Relaxed structures: Co3Cu on amorphous HfO2

The learned potential PET-MAD made the oxide and the electrode by melting and quenching. DFT then relaxed the atoms toward forces of 0.1 eV/Å.

A periodic stack of oxide and electrode (Co81Cu27Hf42O84), relaxed in r2SCAN:
234
Lattice="10.5 0 0 0 10.5 0 0 0 25.6464" pbc="T T T"
Hf 6.393 3.692 0.132
Hf 1.401 1.267 0.185
Hf 2.607 4.395 0.377
O 8.155 5.04 0.641
Hf 0.149 8.474 0.691
Hf 8.125 0.968 0.823
O 10.053 1.806 0.867
O 6.167 1.82 1.046
O 0.456 4.663 1.016
O 1.561 9.955 1.097
O 9.319 9.794 1.445
O 1.744 7.543 1.575
O 1.976 2.465 1.794
O 7.107 7.132 1.839
O 4.307 9.366 1.836
O 5.932 4.462 1.98
O 6.978 9.985 1.957
O 2.76 5.265 2.106
O 8.129 2.829 2.217
O 9.849 7.324 2.179
Hf 10.184 3.092 2.509
Hf 7.717 5.302 2.713
Hf 1.015 5.985 2.821
Hf 8.293 8.537 2.826
Hf 2.534 9.031 2.759
O 4.391 1.287 2.995
Hf 5.954 2.722 3.01
O 9.63 4.892 3.175
Hf 5.565 10.176 3.348
O 1.739 0.273 3.572
Hf 2.711 2.264 3.661
O 1.313 3.867 3.835
O 9.731 1.995 4.143
O 1.687 7.638 4.056
O 6.776 1.25 4.212
O 8.116 6.709 4.197
O 4.37 3.391 4.255
O 7.083 4.032 4.34
O 4.08 9.112 4.29
O 9.303 9.568 4.328
O 6.787 8.847 4.426
Hf 0.235 0.403 4.907
Hf 7.956 2.435 5.447
O 0.417 5.873 5.41
O 1.682 1.981 5.494
O 5.564 6.202 5.646
Hf 8.867 5.929 5.818
Hf 5.056 8.138 5.779
Hf 1.036 3.951 5.937
O 9.369 3.887 5.98
Hf 4.947 4.351 5.956
Hf 1.288 7.71 6.047
O 2.94 4.632 6.083
Hf 8.068 9.339 6.051
O 9.533 7.848 6.225
O 1.133 9.684 6.181
O 8.896 0.701 6.328
O 6.311 2.869 6.531
O 3.229 7.706 6.472
O 6.091 9.879 6.526
Cu 2.406 0.899 7.02
Co 6.567 6.374 7.548
Cu 4.813 0.616 7.665
Co 9.368 3.658 8.003
Co 6.877 3.994 8.022
Co 2.769 4.737 7.984
Cu 9.983 7.408 8.061
Co 3.398 8.919 8.057
Co 9.521 1.302 8.181
Co 5.777 8.821 8.204
Co 1.267 2.734 8.473
Cu 7.279 0.181 8.634
Co 4.391 6.755 8.563
Co 3.606 2.42 8.783
Co 0.484 5.043 8.938
Co 8.485 5.653 8.85
Co 1.992 6.767 8.951
Co 7.662 7.875 8.993
Cu 1.065 8.975 8.968
Co 4.844 4.355 9.089
Co 2.65 0.316 9.267
Cu 6.051 2.051 9.62
Co 9.223 9.478 9.646
Co 0.4 0.569 9.882
Co 6.43 5.846 10.011
Co 4.856 10.329 9.991
Co 10.201 2.903 10.11
Co 7.861 3.707 10.063
Co 2.591 4.299 10.249
Co 10.048 7.377 10.299
Co 5.576 8.005 10.394
Cu 3.143 8.515 10.404
Cu 8.443 1.228 10.531
Co 1.936 2.135 10.674
Co 3.9 6.219 10.736
Co 7.084 9.754 10.806
Cu 9.613 5.177 11.04
Co 1.47 6.257 11.11
Co 4.191 2.337 11.198
Co 7.861 7.356 11.305
Co 5.186 4.44 11.476
Cu 1.047 9.012 11.521
Co 3.038 0.195 11.584
Cu 6.662 2.672 11.966
Co 5.634 0.608 12.124
Co 0.069 1.217 12.052
Co 9.021 3.008 12.117
Cu 0.885 3.952 12.105
Co 7.438 5.034 12.117
Co 9.249 9.483 12.068
Co 5.556 6.766 12.425
Co 4.75 9.069 12.446
Co 9.817 7.119 12.601
Cu 2.872 7.592 12.638
Cu 3.217 4.809 12.803
Co 7.037 8.933 12.926
Co 8.057 0.89 13.012
Cu 2.35 2.321 13.013
Cu 1.644 0.005 13.489
Co 4.66 2.933 13.525
Co 9.523 4.813 13.54
Cu 1.279 6.071 13.482
Co 7.645 6.708 13.742
Cu 3.917 0.611 13.888
Co 5.789 4.944 13.859
Co 10.3 2.429 14.05
Co 0.732 8.371 14.035
Co 7.747 3.329 14.067
Co 9.891 0.097 14.236
Co 6.18 1.446 14.356
Co 8.973 8.48 14.408
Co 4.029 6.491 14.523
Cu 1.505 4.116 14.618
Cu 3.294 8.933 14.608
Co 5.784 8.06 14.704
Co 7.321 10.027 14.99
Co 9.987 6.396 15.114
Co 2.029 1.761 15.309
Co 3.824 4.25 15.431
Co 7.853 5.214 15.406
Co 8.411 1.674 15.493
Co 2.024 7.109 15.571
Co 5.981 3.442 15.67
Co 1.159 9.863 15.806
Co 5.161 10.157 15.775
Co 4.199 1.846 16.021
Cu 10.008 3.934 15.966
Co 5.74 5.972 16.024
Co 7.68 7.644 16.205
Co 0.094 1.398 16.371
Co 9.073 9.985 16.377
Co 10.426 8.05 16.622
Cu 4.401 8.009 16.712
Co 6.4 1.401 16.785
Co 3.101 10.212 16.817
Co 2.021 3.676 16.957
Cu 7.919 3.443 17.097
Co 0.95 5.737 17.074
Cu 3.427 5.804 17.224
Co 9.079 6.022 17.303
Co 2.113 8.26 17.638
Cu 6.597 9.553 17.623
Co 2.195 1.609 17.773
Cu 4.639 3.497 17.768
Co 8.39 1.04 17.939
Co 0.321 10.188 18.023
Co 8.799 8.556 18.108
Cu 10.189 2.703 18.15
O 7.63 5.035 18.414
O 0.048 5.968 18.793
Hf 7.214 6.794 19.318
O 3.342 1.447 19.45
O 5.282 6.856 19.458
O 6.875 9.389 19.648
O 7.729 1.357 19.735
O 5.5 3.022 19.682
O 9.634 3.516 19.828
Hf 0.906 4.425 19.819
O 2.406 8.059 19.773
Hf 2.364 10.225 19.832
Hf 7.626 3.528 19.861
Hf 0.411 7.587 20.037
O 8.891 7.897 19.989
O 0.262 9.785 19.96
Hf 5.745 0.671 20.239
O 4.323 9.668 20.191
O 2.848 4.907 20.59
Hf 3.645 3.015 20.707
Hf 8.655 9.941 20.666
Hf 4.215 7.712 20.823
O 1.478 2.7 20.912
O 7.425 5.553 20.883
O 0.593 5.833 21.275
O 2.095 0.111 21.831
O 4.699 1.616 21.78
O 7.544 3.275 21.832
O 7.002 0.285 21.903
O 9.521 0.891 21.891
O 0.486 8.225 22.009
O 4.886 5.802 22.266
O 2.883 7.31 22.441
O 5.142 8.572 22.415
O 8.56 8.773 22.399
Hf 0.718 1.652 22.467
Hf 6.762 5.078 22.717
Hf 2.258 5.345 22.653
O 3.161 3.425 22.759
Hf 8.052 1.853 23.178
Hf 1.857 9.108 23.228
O 9.847 2.869 23.304
Hf 9.75 7.184 23.3
O 6.891 7.136 23.383
Hf 6.853 9.282 23.377
O 6.138 3.172 23.725
Hf 4.411 2.133 23.795
O 8.539 5.401 23.795
O 0.522 5.481 23.795
Hf 4.625 7.064 23.889
O 0.879 0.307 24.068
O 5.532 0.386 24.113
O 3.105 5.733 24.539
O 0.745 8.021 24.457
O 3.391 8.717 24.546
O 8.029 0.216 24.564
O 1.375 3.09 24.823
Hf 9.889 4.153 24.9
O 5.837 5.525 24.87
O 3.3 0.977 25.107
O 8.152 2.753 25.088
O 8.954 7.829 25.079
O 5.893 8.399 25.169
O 4.282 3.378 25.537
Hf 7.339 6.769 25.498
Hf 4.531 9.934 25.574

A periodic stack of oxide and electrode (Co81Cu27Hf42O84), relaxed in r2SCAN:
234
Lattice="10.5 0 0 0 10.5 0 0 0 25.5695" pbc="T T T"
Hf 2.516 7.574 0.033
O 4.038 3.613 0.116
Hf 2.867 1.912 0.182
O 10.008 5.599 0.399
O 8.262 3.45 0.504
O 4.076 6.393 0.559
Hf 6.157 2.93 0.671
O 6.541 8.712 0.913
Hf 5.184 10.248 0.981
Hf 5.99 6.612 1.107
O 9.103 8.539 1.246
O 1.062 8.634 1.2
Hf 10.208 3.69 1.267
O 1.76 6.103 1.258
O 3.64 8.932 1.257
O 1.799 0.641 1.511
O 4.557 1.661 1.538
O 1.794 3.258 1.543
Hf 10.297 10.315 1.667
O 7.778 5.905 1.831
Hf 3.283 4.84 1.877
O 5.409 4.728 2.135
Hf 10.399 6.913 2.073
O 10.114 1.98 2.438
O 6.759 2.51 2.634
O 8.538 0.003 2.694
Hf 7.57 8.719 2.736
O 10.476 4.965 2.938
Hf 2.465 9.266 2.884
O 5.781 10.314 2.866
O 5.87 7.433 3.009
Hf 1.746 1.871 3.277
O 1.308 7.579 3.443
O 3.366 3.125 3.462
Hf 6.928 4.788 3.54
O 3.317 5.653 3.636
O 3.226 0.521 3.703
O 9.123 7.563 3.68
O 0.72 10.286 3.728
Hf 5.041 1.618 3.756
Hf 8.284 1.682 3.772
O 8.536 3.677 4.186
O 3.593 8.402 4.293
O 5.62 3.83 4.659
O 7.268 8.962 4.677
O 6.678 1.232 4.942
O 0.819 2.552 4.902
Hf 10.368 4.323 4.892
O 6.956 6.2 4.945
Hf 5.428 7.849 5.011
Hf 2.34 6.985 5.064
Hf 3.788 4.231 5.235
O 1.723 5.083 5.428
O 9.036 0.787 5.455
Hf 8.462 7.337 5.644
O 4.124 2.134 5.679
O 4.284 6.294 5.814
Hf 0.261 10.104 5.782
O 5.067 9.861 5.894
O 9.618 5.782 6.015
O 1.169 8.334 6.033
Hf 7.137 10.204 6.33
O 1.779 0.584 6.497
O 6.707 8.03 6.719
O 9.095 9.056 6.654
Hf 3.748 0.585 6.815
Co 8.78 2.071 6.988
Co 0.852 2.603 7.072
Co 1.552 5.207 7.388
Co 9.513 4.464 7.545
Cu 5.546 3.296 7.566
Co 4.263 5.941 7.755
Co 1.766 7.699 7.802
Co 3.062 3.62 8.083
Cu 6.733 5.533 8.29
Cu 6.627 1.265 8.432
Cu 9.222 10.47 8.389
Co 6.089 7.903 8.492
Co 7.754 3.406 8.743
Co 8.978 7.965 8.676
Co 3.72 8.115 8.773
Co 9.816 2.34 8.932
Co 4.928 9.999 8.981
Co 1.796 1.92 9.171
Co 0.757 4.062 9.183
Co 4.12 1.783 9.412
Co 2.737 5.742 9.431
Cu 0.449 6.446 9.361
Co 0.533 8.818 9.425
Co 2.439 10.19 9.36
Co 4.712 4.313 9.542
Co 7.224 9.632 9.493
Cu 8.841 5.536 9.644
Co 4.929 6.612 10.081
Co 0.232 0.546 10.168
Co 8.306 1.144 10.367
Co 6.279 2.785 10.386
Co 7.549 7.435 10.44
Co 2.655 3.613 10.521
Cu 6.754 5.061 10.633
Co 2.346 7.854 10.588
Co 5.755 0.646 10.757
Co 9.215 9.299 10.799
Co 8.487 3.425 11.035
Co 5.598 8.647 11.124
Co 3.674 9.783 11.197
Co 0.302 2.553 11.277
Co 10.465 4.764 11.3
Cu 2.318 1.249 11.593
Cu 10.267 7.243 11.59
Cu 1.982 5.818 11.748
Co 1.114 9.572 11.685
Cu 4.301 4.964 11.882
Co 7.347 9.942 11.939
Cu 4.472 2.465 11.972
Cu 6.151 6.551 12.267
Co 9.553 0.722 12.383
Co 8.555 5.562 12.39
Co 7.219 1.731 12.482
Co 3.872 7.444 12.453
Co 2.244 3.568 12.737
Co 8.105 7.928 12.723
Cu 6.527 4.054 12.888
Co 5.184 0.217 12.954
Co 9.169 2.964 13.183
Cu 1.527 7.759 13.172
Co 9.848 9.165 13.37
Co 3.349 9.456 13.518
Co 0.773 2.105 13.625
Co 0.252 4.727 13.622
Co 5.675 8.544 13.671
Co 1.245 10.412 13.892
Co 3.158 1.441 13.95
Co 4.143 3.826 14.067
Cu 2.498 5.761 14.068
Co 7.42 10.363 14.149
Co 4.858 6.037 14.175
Co 5.598 2.073 14.274
Co 9.696 6.779 14.281
Cu 7.132 6.677 14.419
Co 8.46 4.665 14.593
Co 9.63 0.713 14.861
Co 7.756 2.318 15.018
Co 1.824 3.715 15.14
Co 6.221 4.344 15.297
Co 3.496 7.687 15.271
Cu 0.891 8.357 15.315
Co 5.03 0.07 15.426
Co 8.853 8.656 15.456
Co 10.056 3.006 15.55
Co 2.705 10.007 15.678
Co 6.537 8.78 15.848
Co 3.688 2.456 15.915
Co 1.354 1.495 16.069
Co 10.25 5.213 16.105
Co 3.806 4.889 16.151
Co 5.539 6.732 16.294
Co 7.829 0.362 16.366
Co 1.795 6.179 16.375
Co 8.149 6.326 16.434
Co 5.96 2.216 16.727
Co 8.076 3.835 16.825
Cu 10.475 9.962 16.847
Co 10.196 7.351 17.144
Cu 4.433 8.766 17.245
Cu 2.056 8.354 17.448
Cu 3.623 0.746 17.473
Cu 9.569 1.676 17.496
Cu 1.729 3.856 17.453
Co 5.912 4.83 17.477
Cu 8.13 8.842 17.707
Cu 6.024 0.014 17.821
Co 4.243 3.272 17.984
Cu 3.712 6.435 17.967
O 7.414 4.179 18.595
O 10.137 7.009 19.032
O 2.521 0.419 19.057
Hf 8.271 6.044 19.057
O 7.346 7.797 19.117
Hf 1.185 1.876 19.376
O 5.215 9.68 19.38
O 1.644 3.878 19.487
O 9.765 1.623 19.647
O 4.226 2.588 19.898
Hf 5.923 3.886 20.041
Hf 0.93 5.893 20.142
Hf 4.051 0.471 20.342
O 9.546 5.047 20.383
Hf 6.768 8.97 20.553
O 6.985 5.495 20.682
O 8.774 9.752 20.692
O 2.956 5.953 20.798
O 7.326 2.854 20.994
Hf 8.475 1.191 21.197
O 2.027 1.817 21.262
Hf 2.869 3.705 21.341
O 2.981 9.424 21.329
O 6.492 0.419 21.355
O 0.911 7.477 21.512
O 5.239 7.999 21.553
O 4.82 4.128 21.799
O 1.053 4.621 21.85
Hf 8.422 4.413 21.872
O 7.976 7.702 21.868
Hf 3.19 7.501 22.119
Hf 9.865 8.656 22.052
O 4.243 0.977 22.356
O 9.454 2.629 22.394
O 0.356 10.439 22.551
Hf 2.555 0.052 23.014
Hf 6.415 7.181 23.016
O 7.002 5.146 23.2
O 8.221 0.56 23.292
Hf 5.987 0.742 23.445
O 2.836 3.774 23.44
O 9.488 5.227 23.424
O 4.537 6.413 23.404
Hf 4.838 4.407 23.812
Hf 0.962 4.799 23.781
O 6.344 9.193 23.791
Hf 10.117 1.394 23.866
O 2.819 8.771 23.861
O 1.921 6.473 23.986
O 9.475 8.499 23.954
O 5.971 2.673 24.087
O 1.608 1.212 24.352
O 4.092 0.539 24.806
O 0.232 3.186 24.913
O 7.324 7.115 24.929
Hf 8.207 5.293 25.036
Hf 8.062 9.336 25.005
O 6.191 4.871 25.429
O 9.537 0.385 25.523
O 6.703 0.713 25.562

A periodic stack of oxide and electrode (Co81Cu27Hf42O84), relaxed in r2SCAN:
234
Lattice="10.5 0 0 0 10.5 0 0 0 25.2512" pbc="T T T"
Hf 1.09 4.168 0.023
O 5.53 3.764 0.201
Hf 1.201 0.648 0.363
O 6.87 5.795 0.382
O 0.782 9.174 0.361
O 3.257 7.491 0.52
O 9.392 0.539 0.633
Hf 4.769 5.783 0.627
O 7.438 9.197 0.57
O 9.452 7.433 0.695
Hf 7.885 4.058 0.905
O 5.452 1.244 1.21
Hf 3.869 2.891 1.156
Hf 1.201 7.462 1.329
Hf 7.582 7.405 1.376
O 2.66 10.354 1.706
O 1.931 3.489 1.784
Hf 4.199 9.067 1.775
O 9.749 3.706 1.875
O 5.53 7.359 2.091
O 4.318 4.685 2.249
O 0.752 1.186 2.322
O 7.519 2.615 2.42
Hf 9.22 1.309 2.521
O 7.445 5.33 2.719
O 1.009 6.067 2.826
O 7.678 0.128 3.042
O 2.742 8.164 2.973
O 0.263 8.541 2.953
O 4.046 2.24 3.103
Hf 5.972 1.358 3.171
O 8.121 7.774 3.3
O 4.953 9.997 3.342
Hf 0.719 3.86 3.469
Hf 1.427 10.131 3.453
O 9.577 2.609 4.092
Hf 6.392 6.764 4.127
Hf 4.139 3.968 4.209
Hf 8.052 4 4.173
Hf 10.021 7.069 4.199
O 9.984 0.166 4.27
O 6.056 3.177 4.427
O 9.805 5.063 4.431
Hf 2.679 6.74 4.421
O 2.322 4.713 4.466
O 4.64 5.91 4.545
O 2.72 0.092 4.924
Hf 8.047 9.653 4.857
O 6.278 0.633 5.145
O 6.339 8.485 5.136
O 1.26 2.496 5.151
O 7.364 5.581 5.341
Hf 4.618 9.758 5.393
O 1.091 7.159 5.464
O 3.65 8.043 5.621
O 9.168 8.182 5.605
O 7.986 2.802 5.934
Hf 9.861 1.655 5.953
O 4.032 3.121 6.109
O 8.516 0.238 6.436
Hf 5.933 2.253 6.358
Hf 2.482 1.629 6.498
O 0.815 0.511 6.846
O 4.385 0.743 6.775
Co 7.809 5.441 7.186
Cu 9.668 7.462 7.299
Co 4.078 7.928 7.48
Cu 1.815 9.433 7.558
Co 8.062 3.191 7.81
Cu 1.574 6.94 7.763
Co 10.098 5.102 7.927
Co 5.9 6.579 7.905
Cu 6.682 9.001 8.062
Co 8.057 0.677 8.317
Co 4.02 3.416 8.271
Cu 1.881 4.55 8.384
Co 4.472 10.204 8.508
Co 6.117 4.396 8.66
Cu 0.059 0.559 8.833
Co 10.187 2.971 8.796
Cu 5.912 2 8.882
Co 3.916 5.997 8.905
Co 7.897 6.955 8.948
Co 9.014 9.06 9.003
Co 1.85 2.359 9.422
Co 3.035 8.322 9.43
Cu 8.485 4.727 9.646
Co 10.152 6.717 9.575
Co 0.748 8.748 9.594
Co 2.371 0.088 9.727
Co 5.315 7.978 9.699
Co 7.942 2.406 9.924
Co 6.359 0.025 10.02
Co 1.913 6.379 10.15
Cu 4.051 1.756 10.33
Cu 3.352 4.242 10.481
Co 0.511 4.522 10.494
Co 6.314 5.929 10.497
Co 8.695 0.213 10.609
Co 7.495 8.494 10.645
Cu 5.723 3.404 10.929
Co 4.34 9.751 10.962
Co 0.497 0.189 11.225
Cu 9.793 2.371 11.382
Co 8.618 6.433 11.38
Co 9.789 8.65 11.375
Co 3.629 7.151 11.524
Co 1.935 8.787 11.696
Co 1.643 2.771 11.755
Co 7.927 4.11 11.872
Co 2.69 0.63 12.036
Co 7.375 1.659 11.989
Co 0.499 6.692 12.022
Co 5.783 7.734 12.066
Co 6.56 9.971 12.287
Co 2.198 5.165 12.397
Cu 4.8 5.214 12.414
Co 4.969 1.16 12.688
Co 3.741 3.11 12.657
Cu 10.135 4.45 12.769
Co 9.027 0.047 13.021
Cu 8.009 8.241 13.014
Co 6.98 5.949 13.055
Co 4.122 9.182 13.149
Co 0.527 1.278 13.326
Co 6.329 3.262 13.292
Co 2.491 7.438 13.638
Co 0.175 8.504 13.557
Co 8.876 2.44 13.761
Co 9.303 6.482 13.754
Co 1.414 3.579 14.034
Co 2.109 9.901 13.974
Co 6.81 0.949 14.173
Co 2.757 1.622 14.179
Cu 4.812 6.9 14.161
Co 6.026 9.001 14.444
Co 8.165 4.512 14.476
Co 3.382 4.705 14.528
Co 0.971 6.008 14.475
Co 4.782 2.692 14.881
Co 4.563 0.356 15.045
Co 5.839 4.859 14.957
Co 8.154 9.484 15.007
Co 7.394 6.971 15.185
Co 0.043 10.168 15.223
Co 0.631 1.978 15.51
Co 3.878 8.686 15.629
Co 8.772 1.106 15.657
Co 7.037 2.793 15.733
Co 1.551 8.384 15.728
Cu 9.714 7.943 15.831
Co 9.573 5.634 15.94
Co 3.04 6.486 15.986
Co 2.798 2.765 16.176
Co 9.379 3.352 16.245
Co 1.311 4.514 16.246
Cu 2.313 0.217 16.269
Co 6.628 0.47 16.416
Co 5.489 6.561 16.511
Co 4.28 4.578 16.78
Cu 7.32 4.858 16.941
Cu 6.334 8.693 16.929
Co 0.91 6.676 17.09
Cu 5.098 2.184 17.188
Co 10.448 0.82 17.348
Cu 8.623 9.614 17.339
Cu 4.426 10.309 17.48
Cu 8.114 6.998 17.566
Co 0.675 2.942 17.718
Cu 8.197 1.787 17.893
Cu 4.033 7.966 17.901
Cu 9.713 5.026 18.144
O 1.14 0.251 18.713
O 2.145 7.046 18.711
O 4.061 4.613 18.774
O 4.195 1.714 18.856
Hf 2.19 5.027 18.856
Hf 1.055 8.727 18.987
O 9.416 8.761 18.988
Hf 5.648 5.66 19.361
O 1.499 3.057 19.49
O 4.958 7.583 19.625
O 6.451 3.721 19.664
Hf 2.488 1.255 19.825
O 8.036 1.535 19.809
Hf 5.952 1.719 20.035
O 9.661 4.438 19.983
O 6.289 10.184 20.169
Hf 9.244 6.822 20.315
Hf 8.428 10.003 20.26
O 2.468 9.552 20.49
O 7.356 5.897 20.595
Hf 4.58 9.24 20.569
O 0.485 7.803 20.721
O 2.106 5.128 20.906
Hf 7.952 3.908 21.063
O 4.2 0.885 21.164
O 7.97 8.188 21.174
O 10.107 10.305 21.21
Hf 0.664 3.718 21.394
O 4.864 5.711 21.377
O 1.793 1.911 21.698
O 6.724 2.361 21.831
O 9.676 5.679 22.014
O 9.449 2.837 22.142
Hf 0.986 9.232 22.207
Hf 6.518 6.809 22.342
O 5.207 8.512 22.328
Hf 3.219 5.376 22.623
O 4.096 3.42 22.797
O 7.088 4.758 22.818
O 2.474 7.296 22.78
Hf 3.345 1.476 22.982
O 1.424 4.281 23.19
O 10.312 8.12 23.349
O 2.736 9.974 23.271
Hf 5.967 3.227 23.485
O 8.042 0.02 23.615
O 0.188 0.146 23.709
O 5.258 1.231 23.674
Hf 9.28 1.687 23.748
O 4.871 6.438 23.848
O 7.848 7.339 23.785
Hf 3.808 8.293 23.843
Hf 9.564 6.271 23.884
Hf 9.303 9.242 24.734
O 0.3 2.369 24.848
O 7.567 2.369 24.759
O 9.283 4.501 24.766
Hf 6.457 0.316 24.957
O 2.831 1.797 24.966
O 3.165 4.674 25.09
O 0.837 6.145 25.096
O 4.934 9.428 25.155

A periodic stack of oxide and electrode (Co81Cu27Hf42O84), relaxed in r2SCAN:
234
Lattice="10.5 0 0 0 10.5 0 0 0 25.7153" pbc="T T T"
Hf 2.91 4.097 0.052
Hf 8.142 4.307 0.168
Hf 8.095 9.172 0.305
Hf 5.402 6.527 0.413
O 4.571 10.438 0.516
O 1.811 0.026 0.608
O 9.59 7.771 0.577
O 7.014 0.413 1.046
O 4.697 2.998 0.963
O 1.315 5.004 1.025
O 6.556 8.234 1.246
O 6.831 5.414 1.448
O 1.522 7.621 1.446
O 4.056 8.118 1.432
O 3.871 5.542 1.508
O 7.754 2.908 1.65
O 9.421 4.839 1.644
O 10.465 1.829 1.698
O 2.409 2.954 1.942
O 9.175 9.814 2.006
Hf 5.344 9.695 2.318
Hf 8.432 1.178 2.449
Hf 2.16 0.914 2.462
Hf 0.455 3.766 2.465
Hf 10.307 8.222 2.647
O 3.981 0.545 2.921
Hf 4.26 3.834 2.856
Hf 3.063 7.118 2.92
Hf 7.817 4.907 3.155
O 1.176 9.759 3.191
O 8.829 6.838 3.277
O 6.8 0.184 3.473
O 6.051 3.971 3.683
O 9.23 3.582 3.904
O 4.324 8.472 3.874
O 1.447 4.461 4.035
O 3.935 5.654 3.96
O 1.344 7.187 4.025
O 1.419 1.627 4.188
O 9.037 0.974 4.442
O 3.851 3.136 4.673
O 9.661 8.908 4.658
O 7.047 5.797 4.968
Hf 0.714 10.227 5.114
Hf 8.281 7.412 5.168
Hf 7.337 0.071 5.38
O 6.688 8.647 5.373
Hf 5.166 5.082 5.486
Hf 1.178 5.85 5.569
Hf 9.32 2.628 5.717
Hf 2.113 2.916 5.675
O 2.531 9.701 5.766
O 5.35 0.287 5.858
O 9.733 6.195 5.858
Hf 4.46 8.903 5.894
O 0.316 3.956 6.181
O 0.341 1.383 6.282
O 7.421 1.909 6.319
O 2.823 4.842 6.445
O 4.735 6.912 6.386
O 5.505 3.79 6.928
O 3.188 1.776 6.969
Hf 5.251 1.85 7.181
Co 9.835 7.359 7.445
Co 9.605 4.848 7.613
Co 3.118 6.627 7.617
Cu 7.703 8.654 7.721
Co 2.618 10.401 7.702
Cu 10.466 1.117 8.132
Co 7.555 6.147 8.145
Co 1.398 8.174 8.195
Cu 8.374 2.608 8.266
Co 2.37 4.495 8.389
Co 5.442 7.362 8.383
Cu 5.601 9.918 8.543
Co 2.203 2.211 8.675
Cu 6.396 3.977 8.759
Co 9.875 9.328 8.784
Co 0.663 5.978 8.94
Cu 7.856 0.274 9
Co 3.552 8.744 9.032
Co 0.063 3.377 9.311
Cu 4.476 5.28 9.373
Co 9.033 7.16 9.543
Co 5.847 1.636 9.709
Co 1.402 10.212 9.743
Co 3.648 0.663 9.835
Co 8.585 4.69 9.798
Co 2.609 6.715 9.986
Co 6.95 8.433 10.011
Co 3.884 3.015 10.174
Co 9.821 1.009 10.337
Co 6.615 6.053 10.305
Co 7.875 2.464 10.601
Co 1.857 4.395 10.635
Co 0.563 8.023 10.584
Co 1.426 1.987 10.816
Co 4.743 7.414 10.787
Co 9.017 9.305 11.022
Co 5.065 9.756 10.96
Co 5.911 3.841 11.143
Co 10.347 5.71 11.165
Co 2.759 8.805 11.299
Co 7.169 0.237 11.424
Co 9.949 3.323 11.577
Co 3.876 5.212 11.719
Co 8.363 7.048 11.742
Cu 5.091 1.557 11.975
Co 0.627 10.091 12.019
Co 2.797 0.585 12.12
Co 7.983 4.691 12.169
Co 1.836 6.617 12.281
Co 6.437 8.381 12.294
Co 9.141 1.026 12.55
Co 3.113 2.968 12.452
Co 5.985 6 12.673
Co 7.23 2.454 12.883
Co 10.324 7.936 12.93
Co 1.2 4.357 12.983
Co 4.016 7.328 13.076
Cu 0.816 1.919 13.16
Co 4.33 9.711 13.172
Co 8.377 9.324 13.354
Co 5.179 3.739 13.507
Co 9.768 5.677 13.507
Co 2.037 8.734 13.609
Co 6.419 0.2 13.717
Cu 9.366 3.272 13.902
Co 3.206 5.159 13.991
Co 7.806 6.973 14.031
Co 4.359 1.449 14.267
Co 10.47 10.134 14.287
Co 7.291 4.566 14.424
Co 2.177 0.491 14.478
Co 1.196 6.613 14.644
Cu 5.777 8.345 14.612
Co 2.546 2.924 14.763
Cu 8.489 1.018 14.869
Cu 5.343 5.983 15.079
Cu 6.471 2.311 15.191
Co 0.703 4.369 15.348
Co 3.33 7.369 15.301
Co 9.671 7.873 15.268
Co 0.229 1.947 15.534
Co 3.762 9.669 15.457
Co 7.785 9.291 15.626
Co 4.523 3.792 15.841
Co 9.091 5.469 15.754
Cu 1.382 8.8 16.053
Co 5.812 0.084 16.152
Co 8.612 3.109 16.189
Co 2.734 5.261 16.326
Cu 7.206 6.97 16.398
Co 3.799 1.58 16.543
Co 6.68 4.46 16.677
Cu 9.827 10.144 16.671
Co 1.661 0.604 16.808
Cu 5.177 8.242 16.892
Co 1.822 3.016 17.036
Cu 0.586 6.536 17.034
Co 7.726 0.973 17.235
Co 5.801 2.311 17.475
Cu 10.274 4.254 17.556
Cu 4.875 5.899 17.584
Cu 2.919 7.452 17.624
Co 3.523 9.97 17.728
Cu 10.109 1.846 17.828
Cu 7.236 9.004 17.897
Cu 3.929 3.671 18.11
Cu 8.396 5.724 18.102
Cu 7.834 3.263 18.409
O 0.166 7.17 18.865
Hf 0.782 9.105 18.951
O 2.787 8.774 19.242
O 2.455 3.255 19.364
O 4.598 0.204 19.463
O 6.652 8.112 19.593
Hf 2.822 1.268 19.67
O 9.405 2.726 19.676
O 4.598 6.524 19.744
O 0.877 0.597 19.757
O 9.434 9.4 19.847
O 7.642 0.609 19.899
O 6.647 3.785 20.037
O 8.431 5.735 20.085
Hf 4.655 8.654 20.126
Hf 5.975 1.677 20.333
Hf 9.562 0.912 20.587
Hf 6.285 5.889 20.564
Hf 10.458 6.626 20.756
Hf 3.042 4.38 20.927
O 1.73 5.751 20.943
Hf 7.816 9.017 21
Hf 8.474 3.807 21.133
O 4.117 2.254 21.189
O 0.962 8.39 21.151
O 2.631 0.281 21.498
O 5.94 9.924 21.48
O 4.806 4.889 21.845
O 9.944 4.986 22.041
O 9.098 7.636 21.987
O 3.873 8.363 21.979
O 7.01 2.37 22.061
O 6.491 7.425 22.075
O 9.619 2.375 22.247
O 8.678 10.467 22.23
O 1.947 3.271 22.268
O 7.292 4.993 22.396
Hf 2.08 9.127 22.568
Hf 2.934 1.595 23.028
Hf 5.516 9.072 23.317
Hf 8.078 6.629 23.378
Hf 8.175 1.42 23.545
Hf 0.379 3.943 23.478
Hf 5.677 4.154 23.522
O 1.202 0.396 23.587
O 3.675 10.125 23.849
O 4.517 2.452 24.012
O 6.449 0.322 24.084
O 1.662 5.221 24.329
O 7.424 8.315 24.273
O 1.679 8.088 24.412
O 9.5 5.585 24.599
O 7.028 2.918 24.708
O 6.798 5.601 24.732
O 4.671 7.856 24.726
O 1.846 2.594 24.778
O 9.657 2.856 24.78
O 4.407 5.063 24.793
O 9.155 0.228 25.01
Hf 0.422 1.137 25.332
Hf 5.648 1.541 25.648
Hf 0.661 6.61 25.568
Hf 3.126 9.069 25.598
